Relaxed structures: C2/c GdNbO4(110) on Pnnm CaBr2(110)

4 cells of GdNbO4(110) on 3 of CaBr2(110), with [001] along [1-11]; the film is strained by +3.1% and −3.4% in the plane and +0.4% along its normal. The learned potential PET-MAD placed the film on the substrate, for up to three pairs of terminations. DFT then relaxed up to 6 Å on each side of the interface, with the rest of the substrate held and the rest of the film rigid, and the same atoms of each slab alone.

The interface (48 Br, 24 Ca, 32 Gd, 32 Nb and 128 O atoms), relaxed in r2SCAN+rVV10:
264
Lattice="4.3331 9.5426 0 -8.6662 9.5426 0 0 0 50.4" pbc="T T F"
Br -4.334 9.337 6.525
Br -0.001 9.337 6.525
Br -4.334 18.88 6.525
Br -2.166 5.943 7.756
Br 2.167 5.943 7.756
Br -2.166 15.486 7.756
Ca -6.501 8.947 8.267
Ca -2.168 8.947 8.267
Ca 2.165 8.948 8.267
Ca 0.002 4.182 8.497
Ca -4.332 13.724 8.497
Ca 0.002 13.724 8.497
Br -6.496 11.882 8.82
Br -2.163 11.882 8.82
Br 2.17 11.882 8.82
Br -4.334 8.627 10.258
Br -0.001 8.627 10.258
Br -4.334 18.169 10.258
Br -0.001 4.705 11.254
Br -4.333 14.247 11.254
Br -0.001 14.247 11.254
Br -6.5 11.011 12.871
Br -2.167 11.011 12.871
Br 2.166 11.011 12.871
Ca -2.166 4.346 13.115
Ca -4.333 9.117 13.115
Ca 0 9.117 13.115
Ca -6.5 13.889 13.115
Ca -2.167 13.889 13.115
Ca -4.333 18.66 13.115
Br -6.5 7.224 13.36
Br -2.167 7.224 13.36
Br 2.167 7.224 13.36
Br 0 4.186 15.018
Br -4.333 13.729 15.018
Br 0 13.729 15.018
Br -4.333 9.49 15.979
Br 0 9.49 15.979
Br -4.333 19.032 15.979
Br -2.166 6.452 17.637
Br 2.166 6.452 17.637
Br -2.167 15.995 17.637
Ca 0 4.559 17.882
Ca -6.5 9.33 17.882
Ca -2.167 9.33 17.882
Ca 2.167 9.33 17.882
Ca -4.333 14.101 17.882
Ca 0 14.101 17.882
Br -2.167 2.665 18.126
Br -6.5 12.208 18.126
Br -2.166 12.208 18.126
Br -4.428 18.569 19.739
Br -0.007 9.131 19.767
Br -4.29 9.185 19.888
Br -4.051 4.798 20.645
Br 0.182 5.229 20.635
Br -4.19 14.811 20.667
Ca 0.532 11.506 21.357
Ca 2.451 7.021 21.758
Br -2.119 11.94 22.14
Ca -2.001 6.181 22.316
Br 2.085 9.651 22.668
Br -7.23 9.737 23.119
Br -1.747 8.823 23.213
Br -2.181 3.473 23.34
Ca -4.407 9.842 23.324
Ca -2.556 14.461 23.261
Br -5.381 12.708 23.41
Br -4.758 6.825 23.474
Br 0.493 6.39 23.884
Br -4.506 16.266 24.075
Ca 0.538 2.523 24.725
O -4.815 9.507 25.533
O -2.598 14.084 25.539
O -0.456 4.236 25.848
O 1.631 9.289 25.804
Gd -7.074 8.636 25.902
Gd -0.555 8.622 25.975
O 0.111 0.826 26.14
Gd -4.833 13.513 26.107
Gd -2.75 3.84 26.173
O -2.038 10.321 26.312
O -4.162 5.52 26.463
O 2.317 5.528 26.569
O -6.859 12.45 26.57
O -0.446 12.506 26.634
O -2.628 7.804 26.651
O -4.724 17.475 26.828
Nb 2.809 9.813 27.048
Nb -3.7 9.905 26.995
Nb -1.555 14.646 27.009
Nb 0.58 5.122 27.12
O -2.089 16.449 27.222
O -0.037 6.883 27.334
O -4.267 11.703 27.318
O 2.209 11.619 27.36
O -6.42 9.699 27.805
O -2.008 4.981 27.938
O 0.01 9.689 27.903
O -4.109 14.59 27.908
Nb -2.817 6.695 28.152
Nb -7.086 11.415 28.157
Nb -0.643 11.424 28.156
Nb -4.996 16.24 28.226
O -3.955 8.893 28.618
O -1.746 13.642 28.627
O 0.452 4.047 28.675
O 2.524 8.869 28.714
O -0.056 1.409 28.963
O -2.265 11 29.031
O 2.062 6.243 29.103
O -4.417 6.25 29.059
O -1.748 7.527 29.426
Gd -5.929 7.944 29.418
O -6.021 12.286 29.395
O 0.455 12.287 29.399
Gd -1.59 3.143 29.459
Gd 0.538 7.958 29.462
Gd -3.738 12.72 29.454
O -3.875 17.051 29.463
Gd -2.645 9.297 30.636
O -6.815 9.768 30.618
Gd -0.456 14.069 30.638
O -4.661 14.511 30.646
Gd 1.707 4.522 30.667
O -2.49 4.949 30.661
Gd 3.866 9.289 30.651
O -0.338 9.752 30.657
O 0.203 6.28 31.128
O -4.131 11.051 31.128
O 2.369 11.051 31.128
O -1.964 15.822 31.128
O -0.322 3.614 31.407
O -4.655 8.385 31.407
O 1.845 8.385 31.407
O -2.488 13.156 31.407
Nb -1.468 5.823 31.939
Nb -5.801 10.595 31.939
Nb 0.698 10.595 31.939
Nb -3.635 15.366 31.939
O -2.174 7.528 32.189
O -6.507 12.299 32.189
O -0.007 12.299 32.189
O -4.34 17.07 32.189
O 0.123 0.806 32.691
O -4.21 5.577 32.691
O 2.29 5.577 32.691
O -2.043 10.348 32.691
Nb -0.596 2.505 32.942
Nb -4.93 7.277 32.942
Nb 1.57 7.277 32.942
Nb -2.763 12.048 32.942
O -1.733 4.708 33.469
O -6.067 9.479 33.469
O 0.433 9.479 33.469
O -3.9 14.251 33.469
O -0.097 6.817 33.761
O -4.43 11.588 33.761
O 2.07 11.588 33.761
O -2.263 16.36 33.761
O 0.43 3.374 34.225
O -3.903 8.146 34.225
O 2.596 8.146 34.225
Gd -1.599 8.574 34.228
O -1.737 12.917 34.225
Gd -5.932 13.345 34.228
Gd 0.568 13.345 34.228
Gd -3.765 18.116 34.228
O -0.334 0.775 35.455
Gd -0.473 5.122 35.453
O -4.667 5.546 35.455
O 1.832 5.546 35.455
Gd -4.806 9.893 35.453
Gd 1.693 9.893 35.453
O -2.501 10.317 35.455
Gd -2.64 14.665 35.453
O -1.978 6.877 35.928
O -6.311 11.649 35.928
O 0.189 11.649 35.928
O -4.144 16.42 35.928
O -2.502 4.211 36.207
O -6.835 8.982 36.207
O -0.335 8.982 36.207
O -4.668 13.754 36.207
Nb 0.685 1.649 36.739
Nb -3.648 6.421 36.739
Nb 2.851 6.421 36.739
Nb -1.482 11.192 36.739
O -0.021 3.354 36.989
O -4.354 8.125 36.989
O 2.146 8.125 36.989
O -2.187 12.897 36.989
O 0.109 6.174 37.491
O -4.223 10.946 37.491
O 2.276 10.946 37.491
O -2.057 15.717 37.491
Nb -2.776 3.103 37.741
Nb -7.11 7.874 37.741
Nb -0.61 7.874 37.741
Nb -4.943 12.646 37.741
O -3.914 5.306 38.268
O -8.247 10.077 38.268
O -1.747 10.077 38.268
O -6.08 14.848 38.268
O -2.277 7.415 38.56
O -6.61 12.186 38.56
O -0.111 12.186 38.56
O -4.444 16.957 38.56
O -1.727 3.987 38.985
Gd 0.561 4.393 39.017
O -6.06 8.759 38.985
O 0.439 8.759 38.985
Gd -3.772 9.164 39.017
Gd 2.728 9.164 39.017
O -3.894 13.53 38.985
Gd -1.606 13.936 39.017
Gd -2.646 5.757 40.19
O -0.355 6.146 40.234
Gd -6.979 10.528 40.19
Gd -0.479 10.528 40.19
O -4.688 10.918 40.234
O 1.812 10.918 40.234
Gd -4.812 15.3 40.19
O -2.521 15.689 40.234
O 0.205 2.705 40.615
O -4.128 7.476 40.615
O 2.372 7.476 40.615
O -1.961 12.247 40.615
O 1.868 4.87 41.029
O -2.465 9.641 41.029
O 4.035 9.641 41.029
O -0.298 14.412 41.029
Nb -1.402 2.179 41.481
Nb -5.735 6.95 41.481
Nb 0.765 6.95 41.481
Nb -3.568 11.721 41.481
O -2.132 3.925 41.669
O -6.465 8.697 41.669
O 0.034 8.697 41.669
O -4.299 13.468 41.669
O -2.147 6.777 42.32
O -6.48 11.548 42.32
O 0.02 11.548 42.32
O -4.313 16.319 42.32
Nb 1.613 3.807 42.643
Nb -2.72 8.579 42.643
Nb 3.779 8.579 42.643
Nb -0.554 13.35 42.643
O 0.479 5.864 42.998
O -3.854 10.635 42.998
O 2.646 10.635 42.998
O -1.687 15.407 42.998
O -0.071 3.351 43.355
Gd -1.566 4.969 43.438
O -4.404 8.122 43.355
O 2.096 8.122 43.355
Gd -5.899 9.74 43.438
Gd 0.6 9.74 43.438
O -2.237 12.894 43.355
Gd -3.733 14.511 43.438
O -3.682 4.308 43.931
O -8.015 9.079 43.931
O -1.516 9.079 43.931
O -5.849 13.85 43.931

The strained slab of C2/c GdNbO4(110) alone (32 Gd, 32 Nb and 128 O atoms), relaxed in r2SCAN+rVV10:
192
Lattice="4.3331 9.5426 0 -8.6662 9.5426 0 0 0 32" pbc="T T F"
O -0.506 4.622 6.846
O -4.838 9.393 6.847
O 1.661 9.393 6.847
O -2.671 14.164 6.846
Gd -2.652 3.949 7.309
Gd -6.984 8.72 7.309
Gd -0.485 8.72 7.309
Gd -4.818 13.491 7.309
O 0.18 0.815 7.477
O -4.153 5.587 7.477
O 2.346 5.586 7.476
O -1.986 10.358 7.477
O -2.561 7.833 7.811
O -6.893 12.604 7.811
O -0.394 12.604 7.811
O -4.727 17.375 7.811
Nb 0.66 5.115 8.169
Nb -3.673 9.886 8.169
Nb 2.826 9.886 8.169
Nb -1.506 14.657 8.169
O 0.061 6.911 8.483
O -4.271 11.683 8.483
O 2.227 11.683 8.483
O -2.105 16.454 8.483
O -2.085 4.992 9.112
O -6.418 9.763 9.112
O 0.082 9.763 9.112
O -4.252 14.534 9.113
Nb -2.826 6.738 9.318
Nb -7.16 11.509 9.318
Nb -0.66 11.509 9.318
Nb -4.993 16.281 9.318
O 0.407 4.058 9.782
O -3.926 8.831 9.783
O 2.574 8.83 9.783
O -1.76 13.602 9.783
O -0.098 1.445 10.182
O -4.431 6.217 10.183
O 2.068 6.217 10.182
O -2.265 10.988 10.183
Gd -1.591 3.171 10.624
O -1.716 7.526 10.582
Gd -5.924 7.942 10.624
Gd 0.576 7.942 10.624
O -6.049 12.297 10.581
O 0.45 12.297 10.581
Gd -3.757 12.713 10.624
O -3.882 17.068 10.582
Gd 1.708 4.532 11.807
O -2.492 4.968 11.834
Gd -2.625 9.303 11.807
Gd 3.875 9.303 11.807
O -6.825 9.739 11.834
O -0.325 9.739 11.834
Gd -0.458 14.074 11.807
O -4.658 14.511 11.834
O 0.211 6.285 12.295
O -4.122 11.057 12.295
O 2.378 11.057 12.295
O -1.955 15.828 12.295
O -0.313 3.619 12.573
O -4.646 8.391 12.573
O 1.853 8.391 12.573
O -2.48 13.162 12.573
Nb -1.46 5.829 13.106
Nb -5.793 10.6 13.106
Nb 0.707 10.6 13.106
Nb -3.626 15.371 13.106
O -2.165 7.534 13.356
O -6.498 12.305 13.356
O 0.002 12.305 13.356
O -4.331 17.076 13.356
O 0.132 0.811 13.857
O -4.201 5.583 13.857
O 2.298 5.583 13.857
O -2.035 10.354 13.857
Nb -0.588 2.511 14.108
Nb -4.921 7.282 14.108
Nb 1.579 7.282 14.108
Nb -2.754 12.054 14.108
O -1.725 4.714 14.635
O -6.058 9.485 14.635
O 0.442 9.485 14.635
O -3.891 14.256 14.635
O -0.088 6.823 14.927
O -4.421 11.594 14.927
O 2.078 11.594 14.927
O -2.255 16.366 14.927
O 0.438 3.38 15.392
O -3.895 8.151 15.392
O 2.605 8.151 15.392
Gd -1.59 8.579 15.394
O -1.728 12.923 15.392
Gd -5.923 13.351 15.394
Gd 0.576 13.351 15.394
Gd -3.757 18.122 15.394
O -0.326 0.78 16.621
Gd -0.465 5.128 16.619
O -4.659 5.552 16.621
O 1.841 5.552 16.621
Gd -4.798 9.899 16.619
Gd 1.702 9.899 16.619
O -2.492 10.323 16.621
Gd -2.631 14.67 16.619
O -1.969 6.883 17.095
O -6.302 11.654 17.095
O 0.198 11.654 17.095
O -4.135 16.425 17.095
O -2.493 4.217 17.373
O -6.826 8.988 17.373
O -0.327 8.988 17.373
O -4.66 13.76 17.373
Nb 0.693 1.655 17.906
Nb -3.64 6.426 17.906
Nb 2.86 6.427 17.906
Nb -1.473 11.198 17.906
O -0.012 3.36 18.155
O -4.345 8.131 18.155
O 2.155 8.131 18.155
O -2.178 12.902 18.155
O 0.118 6.18 18.657
O -4.215 10.951 18.657
O 2.285 10.951 18.657
O -2.048 15.723 18.657
Nb -2.768 3.109 18.908
Nb -7.101 7.88 18.908
Nb -0.601 7.88 18.908
Nb -4.934 12.651 18.908
O -3.905 5.311 19.435
O -8.238 10.083 19.435
O -1.738 10.083 19.435
O -6.071 14.854 19.435
O -2.268 7.42 19.727
O -6.601 12.192 19.727
O -0.102 12.192 19.727
O -4.435 16.963 19.727
O -1.719 3.993 20.151
Gd 0.57 4.399 20.184
O -6.052 8.764 20.151
O 0.448 8.764 20.151
Gd -3.763 9.17 20.184
Gd 2.736 9.17 20.184
O -3.885 13.536 20.151
Gd -1.597 13.941 20.184
Gd -2.637 5.763 21.356
O -0.346 6.152 21.401
Gd -6.97 10.534 21.356
Gd -0.471 10.534 21.356
O -4.679 10.923 21.401
O 1.821 10.923 21.401
Gd -4.803 15.306 21.356
O -2.512 15.695 21.401
O 0.214 2.71 21.782
O -4.119 7.482 21.782
O 2.38 7.482 21.782
O -1.953 12.253 21.782
O 1.877 4.876 22.195
O -2.456 9.647 22.195
O 4.044 9.647 22.195
O -0.289 14.418 22.195
Nb -1.393 2.185 22.647
Nb -5.726 6.956 22.647
Nb 0.773 6.956 22.647
Nb -3.56 11.727 22.647
O -2.123 3.931 22.836
O -6.457 8.703 22.836
O 0.043 8.703 22.836
O -4.29 13.474 22.836
O -2.138 6.782 23.486
O -6.471 11.554 23.486
O 0.028 11.554 23.486
O -4.305 16.325 23.486
Nb 1.621 3.813 23.81
Nb -2.712 8.585 23.81
Nb 3.788 8.585 23.81
Nb -0.545 13.356 23.81
O 0.488 5.87 24.164
O -3.845 10.641 24.164
O 2.654 10.641 24.164
O -1.679 15.412 24.164
O -0.062 3.357 24.521
O -4.395 8.128 24.521
O 2.105 8.128 24.521
O -2.228 12.899 24.521
Gd -1.557 4.975 24.605
Gd -5.891 9.746 24.605
Gd 0.609 9.746 24.605
Gd -3.724 14.517 24.605
O -3.673 4.314 25.098
O -8.007 9.085 25.098
O -1.507 9.085 25.098
O -5.84 13.856 25.098
